Relaxed surfaces of FeCr2O4 (I41/amd)

Miller indices refer to the conventional cell with roughly a = 6.0 Å, c = 8.2 Å. A slab's termination, or an adsorbate's site, needn't be the most stable one. Unless it was free, the lattice is the bulk crystal's, which may come from another functional.

A (101) slab (24 Cr, 12 Fe and 48 O atoms, net moment 12 μB), relaxed in r2SCAN:
84
Lattice="5.8345 0 0 0.082 10.3149 0 0 0 28.7952" pbc="T T F"
Cr 4.374 4.492 7.186
Fe 1.545 2.695 8.223
Fe 4.515 7.899 8.341
O 3.129 3.676 8.446
O 4.489 6.011 8.426
O 1.531 0.909 8.531
O 5.819 3.673 8.472
O 0.235 8.812 8.545
O 4.433 1.051 8.618
O 1.565 6.171 8.617
O 2.966 8.812 8.568
Cr 0.061 0.159 9.545
Cr 2.97 0.152 9.527
Cr 1.593 7.909 9.529
Cr 4.47 2.7 9.592
Cr 0.13 5.318 9.581
Cr 2.998 5.335 9.597
O 4.493 4.445 10.638
O 1.606 9.588 10.653
O 3.127 1.804 10.771
O 5.767 1.802 10.793
O 1.555 4.626 10.793
O 0.244 6.928 10.765
O 2.907 6.938 10.788
O 4.5 9.796 10.803
Fe 4.522 7.939 11.24
Fe 1.539 2.755 11.318
Cr 4.428 1.024 12.006
Cr 1.569 6.191 12.007
Fe 4.456 4.445 12.563
Fe 1.58 9.638 12.554
O 1.593 7.755 13.233
O 3.089 0.241 13.277
O 5.775 0.254 13.281
O 4.457 2.597 13.259
O 1.539 2.758 13.346
O 0.225 5.395 13.256
O 2.9 5.402 13.271
O 4.497 7.919 13.312
Cr 0.073 1.889 14.411
Cr 2.999 1.883 14.417
Cr 1.561 4.465 14.398
Cr 0.123 7.046 14.378
Cr 3.049 7.04 14.384
Cr 4.519 9.622 14.398
O 1.583 6.171 15.449
O 4.46 1.01 15.484
O 0.222 3.527 15.524
O 2.898 3.535 15.539
O 4.5 6.332 15.536
O 3.182 8.675 15.514
O 5.868 8.688 15.518
O 1.53 1.174 15.562
Fe 4.501 4.484 16.232
Fe 1.625 9.606 16.241
Cr 1.553 2.738 16.788
Cr 4.529 7.905 16.789
Fe 1.583 6.174 17.477
Fe 4.435 0.99 17.555
O 0.215 1.991 18.007
O 2.878 2.002 18.03
O 1.567 4.303 18.002
O 3.19 7.127 18.002
O 5.83 7.125 18.025
O 4.538 9.448 17.992
O 1.599 9.656 18.142
O 4.464 4.484 18.157
Cr 0.124 3.594 19.198
Cr 2.992 3.611 19.215
Cr 4.487 6.229 19.204
Cr 3.061 8.77 19.25
Cr 1.529 1.02 19.266
Cr 0.152 8.777 19.268
O 0.157 0.117 20.228
O 2.887 0.117 20.25
O 1.558 2.758 20.178
O 4.524 7.878 20.177
O 3.138 5.256 20.324
O 5.828 5.253 20.349
O 1.591 8.02 20.264
O 4.467 2.918 20.369
Fe 4.442 1.031 20.454
Fe 1.577 6.234 20.572
Cr 4.583 4.437 21.61
